Relaxed structures from a DFT study of Ta on Cu's site at the 1/2⟨110⟩ edge dislocation in Cu (Fm-3m)

They can include metastable forms and reference structures, such as a clean host or a free molecule. Learned potentials proposed many of the starting structures, and made any amorphous part.

The defect in the dipole's cell (Cu743Ta), relaxed in PBEsol with the first 504 atoms held:
744
Lattice="39.2928 0 0 0.0652 24.6673 2.1821 0 0 8.7284" pbc="T T T"
Cu 5.089 1.185 0.643
Cu 7.713 1.241 0.63
Cu 12.999 1.242 0.629
Cu 15.63 1.194 0.639
Cu 10.354 1.254 0.627
Cu 18.799 7.198 0.646
Cu 26.096 0.787 0.714
Cu 28.706 0.751 0.716
Cu 23.487 0.863 0.704
Cu 20.872 0.974 0.684
Cu 2.47 1.083 0.664
Cu 18.251 1.096 0.66
Cu 4.413 7.314 0.707
Cu 16.393 7.328 0.745
Cu 6.801 7.376 0.841
Cu 14.007 7.36 0.882
Cu 9.194 7.347 0.952
Cu 11.606 7.337 0.968
Cu 11.69 3.262 1.247
Cu 1.09 3.043 1.344
Cu 19.637 3.057 1.338
Cu 3.714 3.163 1.313
Cu 6.355 3.248 1.277
Cu 14.358 3.248 1.267
Cu 17.007 3.177 1.303
Cu 9.016 3.266 1.251
Cu 25.071 9.005 1.345
Cu 27.552 8.967 1.328
Cu 27.433 2.8 1.384
Cu 30.016 2.782 1.385
Cu 32.599 2.797 1.386
Cu 35.184 2.846 1.381
Cu 22.25 2.94 1.364
Cu 24.846 2.852 1.379
Cu 37.776 2.931 1.367
Cu 22.6 9.085 1.366
Cu 20.147 9.207 1.397
Cu 3.089 9.328 1.43
Cu 17.708 9.346 1.448
Cu 22.742 15.31 1.433
Cu 5.526 9.432 1.498
Cu 15.269 9.433 1.52
Cu 20.303 15.45 1.482
Cu 15.375 15.643 1.532
Cu 17.848 15.568 1.511
Cu 7.921 15.679 1.546
Cu 12.893 15.679 1.548
Cu 10.399 9.442 1.607
Cu 12.832 9.444 1.587
Cu 7.966 9.455 1.571
Cu 10.407 15.689 1.554
Cu 10.356 5.27 1.825
Cu 13.034 5.269 1.841
Cu 4.961 5.233 1.935
Cu 15.742 5.24 1.909
Cu 7.671 5.276 1.856
Cu 21.044 5.02 2.031
Cu 38.989 5.01 2.039
Cu 2.3 5.124 2.001
Cu 18.425 5.138 1.986
Cu 28.745 4.833 2.072
Cu 31.298 4.831 2.073
Cu 23.625 4.925 2.056
Cu 26.189 4.862 2.068
Cu 33.853 4.858 2.071
Cu 36.414 4.918 2.061
Cu 23.883 11.112 2.106
Cu 26.346 11.054 2.075
Cu 21.429 11.22 2.137
Cu 24.061 17.325 2.143
Cu 18.982 11.357 2.171
Cu 4.266 11.46 2.203
Cu 6.72 11.522 2.248
Cu 16.533 11.468 2.212
Cu 21.652 17.459 2.234
Cu 24.803 23.457 2.235
Cu 22.181 23.559 2.213
Cu 19.561 23.681 2.189
Cu 3.9 23.779 2.171
Cu 16.947 23.789 2.17
Cu 6.506 23.856 2.16
Cu 9.114 23.892 2.158
Cu 11.727 23.894 2.159
Cu 14.338 23.862 2.16
Cu 9.175 11.532 2.286
Cu 11.625 11.528 2.291
Cu 14.078 11.518 2.26
Cu 19.193 17.585 2.266
Cu 6.636 17.729 2.274
Cu 14.188 17.732 2.275
Cu 16.699 17.677 2.273
Cu 9.154 17.755 2.276
Cu 11.671 17.755 2.277
Cu 3.779 1.138 2.835
Cu 6.399 1.22 2.817
Cu 14.316 1.224 2.814
Cu 16.941 1.15 2.831
Cu 9.031 1.251 2.81
Cu 11.678 1.251 2.809
Cu 24.998 6.94 2.784
Cu 27.512 6.899 2.781
Cu 30.03 6.886 2.78
Cu 32.547 6.896 2.782
Cu 35.064 6.934 2.784
Cu 22.495 7.017 2.787
Cu 37.572 7.008 2.784
Cu 0.765 7.115 2.794
Cu 20.02 7.13 2.805
Cu 3.209 7.248 2.841
Cu 25.143 13.148 2.826
Cu 24.791 0.82 2.893
Cu 27.4 0.765 2.898
Cu 22.18 0.915 2.877
Cu 1.16 1.023 2.858
Cu 19.562 1.036 2.854
Cu 17.591 7.269 2.869
Cu 22.69 13.235 2.871
Cu 20.244 13.369 2.907
Cu 17.794 13.494 2.938
Cu 5.608 7.36 2.953
Cu 15.2 7.36 2.996
Cu 5.47 13.57 2.965
Cu 7.936 13.607 2.993
Cu 10.403 13.612 3.007
Cu 12.869 13.604 2.997
Cu 15.334 13.572 2.97
Cu 20.692 19.578 3.042
Cu 18.099 19.684 3.009
Cu 7.864 19.8 2.985
Cu 10.417 19.815 2.985
Cu 12.971 19.803 2.987
Cu 15.529 19.76 2.993
Cu 12.81 7.347 3.118
Cu 7.995 7.365 3.088
Cu 23.334 19.458 3.099
Cu 10.399 7.336 3.155
Cu 7.683 3.263 3.444
Cu 10.353 3.264 3.428
Cu 13.026 3.259 3.437
Cu 20.946 2.996 3.534
Cu 39.077 2.984 3.539
Cu 2.4 3.104 3.512
Cu 18.324 3.12 3.504
Cu 5.032 3.214 3.477
Cu 15.685 3.222 3.467
Cu 23.833 9.04 3.537
Cu 26.311 8.982 3.518
Cu 28.795 8.958 3.506
Cu 26.14 2.821 3.565
Cu 28.725 2.787 3.567
Cu 31.308 2.786 3.568
Cu 33.891 2.817 3.567
Cu 23.549 2.892 3.555
Cu 36.479 2.884 3.558
Cu 21.371 9.142 3.562
Cu 1.87 9.259 3.587
Cu 18.926 9.278 3.602
Cu 4.307 9.389 3.643
Cu 23.96 15.253 3.582
Cu 21.523 15.38 3.643
Cu 14.05 9.445 3.74
Cu 16.489 9.4 3.664
Cu 6.747 9.452 3.719
Cu 19.077 15.513 3.68
Cu 16.613 15.611 3.704
Cu 6.678 15.664 3.721
Cu 9.164 15.687 3.733
Cu 11.65 15.686 3.735
Cu 14.135 15.665 3.723
Cu 22.108 21.536 3.732
Cu 19.487 21.659 3.703
Cu 6.545 21.821 3.673
Cu 14.296 21.827 3.674
Cu 16.885 21.76 3.683
Cu 9.128 21.856 3.671
Cu 11.711 21.858 3.672
Cu 9.183 9.448 3.778
Cu 11.615 9.441 3.786
Cu 24.745 21.429 3.769
Cu 9.018 5.274 4.016
Cu 11.693 5.269 4.009
Cu 17.093 5.196 4.133
Cu 6.315 5.265 4.074
Cu 14.385 5.262 4.051
Cu 24.909 4.889 4.246
Cu 35.132 4.884 4.25
Cu 22.338 4.968 4.228
Cu 37.699 4.961 4.234
Cu 0.993 5.065 4.204
Cu 19.741 5.077 4.194
Cu 3.622 5.183 4.154
Cu 27.468 4.844 4.253
Cu 30.021 4.828 4.255
Cu 32.575 4.841 4.255
Cu 25.114 11.077 4.273
Cu 22.654 11.16 4.304
Cu 20.205 11.288 4.336
Cu 5.203 23.822 4.347
Cu 15.642 23.831 4.346
Cu 7.809 23.879 4.34
Cu 10.42 23.897 4.341
Cu 13.033 23.882 4.341
Cu 17.758 11.419 4.373
Cu 5.492 11.499 4.407
Cu 15.305 11.501 4.418
Cu 22.862 17.388 4.38
Cu 20.428 17.526 4.438
Cu 26.115 23.425 4.424
Cu 23.492 23.503 4.407
Cu 20.87 23.62 4.383
Cu 18.253 23.739 4.361
Cu 7.948 11.531 4.452
Cu 10.4 11.53 4.475
Cu 12.851 11.526 4.461
Cu 17.949 17.636 4.453
Cu 7.895 17.745 4.457
Cu 12.93 17.747 4.459
Cu 15.445 17.709 4.456
Cu 10.413 17.758 4.459
Cu 20.872 0.974 5.048
Cu 2.47 1.083 5.029
Cu 18.251 1.096 5.024
Cu 5.089 1.185 5.007
Cu 7.713 1.241 4.994
Cu 12.999 1.242 4.993
Cu 15.63 1.194 5.003
Cu 10.354 1.254 4.991
Cu 26.254 6.915 4.964
Cu 28.771 6.889 4.962
Cu 31.288 6.888 4.963
Cu 33.806 6.911 4.966
Cu 23.744 6.974 4.967
Cu 36.32 6.966 4.966
Cu 21.253 7.069 4.975
Cu 38.819 7.058 4.969
Cu 1.993 7.179 4.992
Cu 18.799 7.198 5.011
Cu 23.916 13.183 5.031
Cu 26.096 0.787 5.079
Cu 28.706 0.751 5.08
Cu 23.487 0.863 5.068
Cu 4.413 7.314 5.071
Cu 16.393 7.328 5.109
Cu 21.467 13.3 5.072
Cu 19.02 13.436 5.105
Cu 16.565 13.54 5.136
Cu 6.801 7.376 5.206
Cu 14.007 7.36 5.246
Cu 6.703 13.594 5.162
Cu 9.17 13.612 5.185
Cu 11.636 13.61 5.187
Cu 14.101 13.593 5.167
Cu 22.005 19.517 5.248
Cu 19.391 19.634 5.205
Cu 16.812 19.727 5.182
Cu 6.586 19.781 5.169
Cu 9.141 19.811 5.166
Cu 11.694 19.812 5.167
Cu 14.249 19.785 5.171
Cu 9.194 7.347 5.316
Cu 11.606 7.337 5.332
Cu 24.681 19.411 5.322
Cu 6.355 3.248 5.641
Cu 14.358 3.248 5.632
Cu 9.016 3.266 5.615
Cu 11.69 3.262 5.612
Cu 27.433 2.8 5.749
Cu 35.184 2.846 5.746
Cu 22.25 2.94 5.728
Cu 24.846 2.852 5.743
Cu 37.776 2.931 5.731
Cu 1.09 3.043 5.708
Cu 19.637 3.057 5.702
Cu 3.714 3.163 5.677
Cu 17.007 3.177 5.668
Cu 25.071 9.005 5.709
Cu 27.552 8.967 5.693
Cu 22.6 9.085 5.73
Cu 30.016 2.782 5.75
Cu 32.599 2.797 5.75
Cu 20.147 9.207 5.761
Cu 3.089 9.328 5.794
Cu 17.708 9.346 5.812
Cu 22.742 15.31 5.798
Cu 20.303 15.45 5.846
Cu 5.526 9.432 5.862
Cu 15.269 9.433 5.884
Cu 7.966 9.455 5.936
Cu 15.375 15.643 5.896
Cu 17.848 15.568 5.875
Cu 7.921 15.679 5.91
Cu 10.407 15.689 5.918
Cu 12.893 15.679 5.912
Cu 23.424 21.477 5.933
Cu 20.795 21.598 5.898
Cu 18.184 21.713 5.874
Cu 5.251 21.791 5.859
Cu 7.837 21.843 5.854
Cu 13.003 21.847 5.855
Cu 15.589 21.798 5.86
Cu 10.42 21.861 5.854
Cu 10.399 9.442 5.971
Cu 12.832 9.444 5.951
Cu 7.671 5.276 6.22
Cu 10.356 5.27 6.189
Cu 13.034 5.268 6.205
Cu 18.425 5.138 6.35
Cu 4.961 5.233 6.299
Cu 15.742 5.24 6.273
Cu 28.745 4.833 6.436
Cu 31.298 4.831 6.437
Cu 23.625 4.925 6.421
Cu 26.189 4.862 6.432
Cu 33.853 4.858 6.435
Cu 36.414 4.918 6.425
Cu 21.044 5.02 6.395
Cu 38.989 5.01 6.403
Cu 2.3 5.124 6.365
Cu 26.346 11.054 6.439
Cu 23.883 11.112 6.471
Cu 21.429 11.22 6.501
Cu 18.982 11.357 6.535
Cu 24.061 17.325 6.507
Cu 3.9 23.779 6.536
Cu 16.947 23.789 6.534
Cu 6.506 23.856 6.524
Cu 9.114 23.892 6.523
Cu 11.727 23.894 6.523
Cu 14.338 23.862 6.525
Cu 4.266 11.46 6.567
Cu 6.72 11.522 6.612
Cu 9.175 11.532 6.65
Cu 14.078 11.518 6.624
Cu 16.533 11.468 6.577
Cu 21.652 17.459 6.599
Cu 19.193 17.585 6.631
Cu 6.636 17.729 6.638
Cu 14.188 17.732 6.639
Cu 16.699 17.677 6.637
Cu 9.154 17.755 6.641
Cu 11.671 17.755 6.642
Cu 24.803 23.457 6.599
Cu 22.181 23.559 6.577
Cu 19.561 23.681 6.553
Cu 11.625 11.528 6.655
Cu 24.998 6.94 7.148
Cu 27.512 6.899 7.145
Cu 30.03 6.886 7.144
Cu 32.547 6.896 7.146
Cu 35.064 6.934 7.148
Cu 37.572 7.008 7.148
Cu 22.18 0.915 7.241
Cu 1.16 1.023 7.222
Cu 19.562 1.036 7.218
Cu 3.779 1.138 7.199
Cu 6.399 1.22 7.181
Cu 14.316 1.224 7.178
Cu 16.941 1.15 7.195
Cu 9.031 1.251 7.173
Cu 11.678 1.251 7.173
Cu 22.495 7.017 7.151
Cu 0.765 7.115 7.157
Cu 20.02 7.13 7.168
Cu 3.209 7.248 7.204
Cu 17.591 7.269 7.233
Cu 25.143 13.148 7.19
Cu 22.69 13.235 7.235
Cu 24.791 0.82 7.256
Cu 27.4 0.765 7.262
Cu 5.608 7.36 7.316
Cu 20.244 13.369 7.271
Cu 17.794 13.494 7.303
Cu 5.47 13.57 7.33
Cu 15.334 13.572 7.334
Cu 7.864 19.8 7.349
Cu 10.417 19.815 7.349
Cu 15.2 7.36 7.36
Cu 7.936 13.607 7.357
Cu 10.403 13.612 7.371
Cu 12.869 13.604 7.362
Cu 20.692 19.578 7.406
Cu 18.099 19.684 7.374
Cu 12.971 19.803 7.351
Cu 15.529 19.76 7.357
Cu 10.399 7.336 7.519
Cu 12.809 7.347 7.482
Cu 7.995 7.365 7.452
Cu 23.334 19.458 7.463
Cu 5.032 3.214 7.841
Cu 15.685 3.222 7.83
Cu 7.683 3.263 7.808
Cu 10.353 3.264 7.792
Cu 13.026 3.259 7.801
Cu 26.14 2.821 7.929
Cu 28.725 2.787 7.931
Cu 31.308 2.786 7.932
Cu 33.891 2.817 7.931
Cu 23.549 2.892 7.919
Cu 36.479 2.884 7.921
Cu 20.946 2.996 7.898
Cu 39.077 2.984 7.902
Cu 2.4 3.104 7.875
Cu 18.324 3.12 7.868
Cu 23.833 9.04 7.901
Cu 26.311 8.982 7.882
Cu 28.795 8.958 7.869
Cu 21.371 9.142 7.926
Cu 23.96 15.253 7.947
Cu 1.87 9.259 7.951
Cu 18.926 9.278 7.965
Cu 4.307 9.389 8.007
Cu 16.489 9.4 8.028
Cu 21.523 15.379 8.007
Cu 19.077 15.513 8.045
Cu 6.545 21.821 8.037
Cu 14.296 21.827 8.038
Cu 16.885 21.76 8.048
Cu 9.128 21.856 8.036
Cu 11.711 21.858 8.036
Cu 9.183 9.448 8.142
Cu 14.05 9.445 8.104
Cu 6.747 9.452 8.083
Cu 16.613 15.611 8.069
Cu 6.678 15.664 8.086
Cu 9.164 15.687 8.098
Cu 11.65 15.686 8.099
Cu 14.135 15.665 8.088
Cu 24.745 21.429 8.134
Cu 22.108 21.536 8.097
Cu 19.487 21.659 8.067
Cu 11.615 9.441 8.15
Cu 6.315 5.265 8.438
Cu 9.018 5.274 8.38
Cu 11.693 5.269 8.373
Cu 14.385 5.262 8.414
Cu 3.622 5.183 8.518
Cu 17.093 5.196 8.497
Cu 27.468 4.844 8.616
Cu 30.021 4.828 8.618
Cu 32.575 4.841 8.619
Cu 24.909 4.889 8.609
Cu 35.132 4.884 8.613
Cu 22.338 4.968 8.592
Cu 37.699 4.961 8.597
Cu 0.993 5.065 8.568
Cu 19.741 5.077 8.558
Cu 25.114 11.077 8.637
Cu 22.654 11.16 8.668
Cu 20.205 11.288 8.699
Cu 17.758 11.419 8.737
Cu 22.862 17.388 8.744
Cu 20.87 23.62 8.748
Cu 18.253 23.739 8.725
Cu 5.203 23.822 8.711
Cu 15.642 23.831 8.711
Cu 7.809 23.879 8.705
Cu 10.42 23.897 8.706
Cu 13.033 23.882 8.706
Cu 5.492 11.499 8.771
Cu 7.948 11.531 8.816
Cu 10.4 11.53 8.839
Cu 12.851 11.526 8.825
Cu 15.305 11.501 8.782
Cu 20.428 17.526 8.803
Cu 17.949 17.636 8.818
Cu 7.895 17.745 8.822
Cu 12.93 17.747 8.823
Cu 15.445 17.709 8.821
Cu 10.413 17.758 8.824
Cu 26.115 23.425 8.789
Cu 23.492 23.503 8.771
Cu 26.254 6.915 9.328
Cu 28.771 6.889 9.326
Cu 31.288 6.888 9.327
Cu 33.806 6.911 9.329
Cu 23.744 6.974 9.331
Cu 36.32 6.966 9.33
Cu 21.253 7.069 9.338
Cu 38.819 7.058 9.332
Cu 1.993 7.179 9.356
Cu 23.916 13.183 9.396
Cu 21.467 13.3 9.436
Cu 19.02 13.436 9.47
Cu 16.565 13.54 9.501
Cu 6.703 13.594 9.527
Cu 9.17 13.612 9.549
Cu 14.101 13.593 9.532
Cu 16.812 19.727 9.546
Cu 6.586 19.781 9.534
Cu 9.141 19.811 9.531
Cu 11.694 19.812 9.532
Cu 14.249 19.785 9.536
Cu 11.636 13.61 9.552
Cu 22.005 19.517 9.613
Cu 19.391 19.634 9.57
Cu 24.681 19.411 9.687
Cu 18.184 21.713 10.239
Cu 5.251 21.791 10.224
Cu 7.837 21.843 10.218
Cu 13.003 21.847 10.22
Cu 15.589 21.798 10.224
Cu 10.42 21.861 10.219
Cu 23.424 21.477 10.297
Cu 20.795 21.598 10.263
Cu 31.315 0.752 0.715
Cu 33.925 0.791 0.708
Cu 36.533 0.861 0.702
Cu 39.153 0.972 0.691
Cu 30.037 8.952 1.323
Cu 32.525 8.959 1.331
Cu 35.009 8.994 1.346
Cu 37.483 9.074 1.361
Cu 0.648 9.19 1.386
Cu 25.176 15.214 1.363
Cu 34.926 15.181 1.403
Cu 37.361 15.309 1.446
Cu 0.513 15.438 1.486
Cu 2.97 15.557 1.512
Cu 5.441 15.639 1.531
Cu 28.828 17.305 1.918
Cu 31.228 17.293 1.928
Cu 26.438 17.284 2.002
Cu 28.812 11.033 2.054
Cu 31.277 11.026 2.057
Cu 33.745 11.041 2.082
Cu 36.209 11.098 2.109
Cu 38.664 11.206 2.134
Cu 33.609 17.238 2.126
Cu 1.818 11.341 2.164
Cu 36.053 17.357 2.197
Cu 38.484 17.455 2.234
Cu 27.432 23.404 2.246
Cu 30.076 23.387 2.246
Cu 32.708 23.408 2.242
Cu 35.343 23.464 2.228
Cu 37.986 23.577 2.225
Cu 1.294 23.672 2.195
Cu 1.642 17.575 2.275
Cu 4.131 17.67 2.273
Cu 27.596 13.118 2.781
Cu 30.048 13.113 2.767
Cu 32.5 13.106 2.791
Cu 34.956 13.12 2.85
Cu 30.011 0.749 2.898
Cu 32.623 0.766 2.898
Cu 35.231 0.818 2.891
Cu 37.84 0.909 2.878
Cu 37.405 13.228 2.875
Cu 0.56 13.357 2.906
Cu 3.011 13.482 2.936
Cu 0.162 19.572 3.048
Cu 2.744 19.676 3.014
Cu 5.309 19.755 2.993
Cu 36.838 19.477 3.118
Cu 26.04 19.385 3.183
Cu 28.741 19.376 3.226
Cu 31.425 19.366 3.209
Cu 34.119 19.384 3.172
Cu 31.281 8.954 3.507
Cu 33.767 8.973 3.518
Cu 36.248 9.029 3.534
Cu 26.396 15.2 3.506
Cu 28.829 15.2 3.456
Cu 31.261 15.192 3.467
Cu 33.698 15.173 3.544
Cu 38.715 9.127 3.554
Cu 36.143 15.248 3.604
Cu 38.586 15.369 3.649
Cu 1.74 15.5 3.681
Cu 4.202 15.604 3.704
Cu 38.052 21.539 3.746
Cu 1.366 21.651 3.711
Cu 3.96 21.752 3.685
Cu 27.405 21.386 3.799
Cu 30.082 21.378 3.805
Cu 32.743 21.387 3.787
Cu 35.405 21.433 3.755
Cu 27.63 17.296 4.127
Cu 30.034 17.307 4.089
Cu 27.577 11.039 4.243
Cu 30.044 11.031 4.234
Cu 32.511 11.031 4.25
Cu 32.416 17.271 4.189
Cu 34.977 11.056 4.281
Cu 37.438 11.147 4.302
Cu 0.596 11.272 4.329
Cu 25.249 17.288 4.255
Cu 34.84 17.276 4.291
Cu 3.042 11.404 4.364
Cu 37.278 17.381 4.374
Cu 0.406 17.515 4.442
Cu 28.754 23.393 4.428
Cu 31.397 23.397 4.428
Cu 34.032 23.439 4.407
Cu 36.657 23.504 4.402
Cu 39.28 23.612 4.392
Cu 2.599 23.729 4.366
Cu 2.883 17.626 4.455
Cu 5.383 17.704 4.456
Cu 28.819 13.113 4.949
Cu 26.369 13.127 4.984
Cu 31.271 13.108 4.958
Cu 33.726 13.113 5.001
Cu 36.181 13.173 5.04
Cu 31.318 0.751 5.08
Cu 33.928 0.79 5.076
Cu 36.536 0.86 5.066
Cu 39.146 0.963 5.051
Cu 38.635 13.281 5.073
Cu 1.788 13.42 5.102
Cu 4.241 13.531 5.133
Cu 1.451 19.624 5.212
Cu 4.027 19.718 5.182
Cu 35.469 19.413 5.308
Cu 38.135 19.506 5.262
Cu 27.393 19.377 5.393
Cu 30.075 19.376 5.41
Cu 32.748 19.388 5.364
Cu 30.036 15.195 5.634
Cu 30.036 8.949 5.685
Cu 32.525 8.957 5.694
Cu 35.009 8.99 5.711
Cu 37.483 9.072 5.725
Cu 0.65 9.186 5.748
Cu 25.176 15.215 5.725
Cu 27.61 15.198 5.656
Cu 32.473 15.184 5.679
Cu 34.92 15.204 5.753
Cu 37.374 15.286 5.801
Cu 0.521 15.433 5.848
Cu 2.972 15.556 5.876
Cu 5.441 15.639 5.894
Cu 34.075 21.436 5.928
Cu 36.72 21.473 5.931
Cu 0.055 21.586 5.908
Cu 2.662 21.703 5.879
Cu 26.071 21.399 5.968
Cu 28.74 21.383 5.989
Cu 31.411 21.387 5.987
Cu 28.826 17.307 6.271
Cu 31.22 17.291 6.306
Cu 28.81 11.031 6.417
Cu 31.272 11.015 6.418
Cu 33.744 11.037 6.444
Cu 26.438 17.283 6.366
Cu 33.627 17.295 6.377
Cu 36.21 11.096 6.47
Cu 38.669 11.193 6.495
Cu 1.819 11.339 6.528
Cu 36.081 17.302 6.465
Cu 38.488 17.441 6.605
Cu 1.644 17.572 6.628
Cu 4.131 17.669 6.638
Cu 27.431 23.404 6.609
Cu 30.073 23.394 6.613
Cu 32.717 23.412 6.606
Cu 35.348 23.463 6.592
Cu 37.965 23.551 6.577
Cu 1.291 23.669 6.559
Cu 27.594 13.117 7.145
Cu 30.041 13.102 7.13
Cu 37.842 0.911 7.243
Cu 32.49 13.082 7.151
Cu 34.956 13.12 7.2
Cu 37.417 13.202 7.235
Cu 30.01 0.748 7.263
Cu 32.621 0.766 7.262
Cu 35.231 0.821 7.255
Cu 0.565 13.349 7.27
Cu 3.012 13.481 7.3
Cu 0.147 19.563 7.414
Cu 2.744 19.673 7.376
Cu 5.309 19.754 7.357
Cu 26.041 19.384 7.547
Cu 36.773 19.436 7.481
Cu 34.1 19.482 7.47
Cu 28.735 19.376 7.593
Cu 31.412 19.376 7.584
Cu 28.82 15.196 7.823
Cu 31.243 15.169 7.824
Cu 31.281 8.952 7.872
Cu 33.767 8.972 7.883
Cu 36.248 9.028 7.898
Cu 38.715 9.126 7.919
Cu 26.394 15.2 7.869
Cu 33.683 15.153 7.878
Cu 36.157 15.219 7.955
Cu 38.595 15.353 8.009
Cu 1.743 15.498 8.047
Cu 3.958 21.751 8.05
Cu 4.203 15.603 8.067
Cu 35.408 21.463 8.131
Cu 38.034 21.527 8.094
Cu 1.359 21.646 8.071
Cu 27.401 21.387 8.163
Cu 30.074 21.381 8.175
Cu 32.733 21.406 8.158
Cu 32.35 17.247 8.507
Cu 27.608 17.298 8.494
Cu 29.98 17.301 8.455
Cu 27.578 11.04 8.608
Cu 30.043 11.026 8.599
Cu 32.511 11.027 8.614
Cu 34.978 11.058 8.642
Cu 25.238 17.287 8.621
Cu 37.438 11.144 8.667
Cu 0.595 11.271 8.695
Cu 3.041 11.405 8.729
Ta 34.824 17.357 8.662
Cu 39.276 23.61 8.75
Cu 2.596 23.727 8.728
Cu 37.331 17.368 8.756
Cu 0.451 17.511 8.805
Cu 2.9 17.626 8.82
Cu 5.391 17.704 8.82
Cu 28.751 23.394 8.794
Cu 31.392 23.398 8.796
Cu 34.03 23.438 8.783
Cu 36.664 23.512 8.77
Cu 26.369 13.127 9.347
Cu 28.821 13.112 9.317
Cu 31.272 13.104 9.321
Cu 33.727 13.105 9.362
Cu 36.183 13.163 9.406
Cu 38.63 13.287 9.438
Cu 1.785 13.421 9.47
Cu 4.24 13.532 9.496
Cu 4.027 19.719 9.548
Cu 38.142 19.52 9.62
Cu 1.454 19.625 9.572
Cu 32.828 19.334 9.714
Cu 35.517 19.528 9.735
Cu 27.391 19.379 9.762
Cu 30.079 19.37 9.773
Cu 27.61 15.197 10.022
Cu 30.044 15.197 10
Cu 32.482 15.182 10.035
Cu 2.662 21.704 10.242
Cu 26.07 21.4 10.333
Cu 31.423 21.362 10.342
Cu 34.059 21.422 10.329
Cu 36.765 21.534 10.316
Cu 0.061 21.595 10.268
Cu 28.739 21.381 10.353
